TiNbMn4 (P-3m1)

This crystal was derived from ZrNbMn4 (P-3m1; itself a constructed crystal) by replacing Zr by Ti.

The geometry is from r2SCAN (our DFT code, 500 eV cutoff) under symmetry constraints. Values from the hybrid HISS (our DFT code) and PBEsol (our DFT code) follow a separate relaxation.

Computing times, on virtual CPUs of a shared AMD EPYC server
Method | k-points | One run
r2SCAN (our DFT code) | 8×8×4 | 53 s on 1 CPU
PBEsol (our DFT code) | 8×8×4 | 27 s on 1 CPU
LAK (VASP) | 8×8×4 | not given
MS1 (VASP) | 8×8×4 | not given
HISS (our DFT code) | 8×8×4 | 55 s on 8 CPUs
One run is the wall time to compute the 12-atom cell from scratch, at fixed geometry with those k-points, plus any analysis of its bands, orbitals and charges, which differs between methods.

The properties listed below are for a state with no moment on Mn. The formation energy's elemental references include antiferromagnetic fcc Mn. HISS tends to make a metal's bands too wide and its moments too large, so a GGA is often nearer to measurement. HISS is a doubly range-separated hybrid on PBE, with exact exchange only at middle range. The density of states is a broadened average over interpolated bands, and can be 20% or more from the value at the Fermi level itself. A review of the runs doubts the formation energy from r2SCAN (our DFT code), LAK (VASP), MS1 (VASP) and HISS (our DFT code), as a missing or small moment may come from starting with too little spin, or none.

Formation energy (eV/atom): r2SCAN gives 0.062, PBEsol gives −0.265
Volume per atom (Å³): r2SCAN gives 12.64, HISS gives 12.33, PBEsol gives 12.45
Bulk modulus (GPa): r2SCAN gives 250, PBEsol gives 253
Density of states within 0.4 eV of E_F (states/eV per atom): r2SCAN gives 1.32, HISS gives 0.62, PBEsol gives 1.39
Shear modulus (GPa): r2SCAN gives 52, PBEsol gives 69
Debye temperature from elasticity (K): r2SCAN gives 370, PBEsol gives 424

It has no band gap in r2SCAN, and the states at the Fermi level are mainly Mn d. It has none in HISS either. The machine-learned potential MACE-MPA-0 disagrees on the bulk modulus, giving 181 GPa.

At 0 K, PBEsol finds no imaginary vibration at the zone centre. In r2SCAN it is unstable against its elements.

data_TiNbMn4
_symmetry_space_group_name_H-M 'P-3m1'
_symmetry_Int_Tables_number 164
_cell_length_a 4.743
_cell_length_b 4.743
_cell_length_c 7.788
_cell_angle_alpha 90
_cell_angle_beta 90
_cell_angle_gamma 120
loop_
_atom_site_label
_atom_site_fract_x
_atom_site_fract_y
_atom_site_fract_z
Mn1 0 0 0
Mn2 0 0 0.5
Mn3 0.3434 0.1717 0.2477
Ti1 0.3333 0.6667 0.0588
Nb1 0.3333 0.6667 0.4339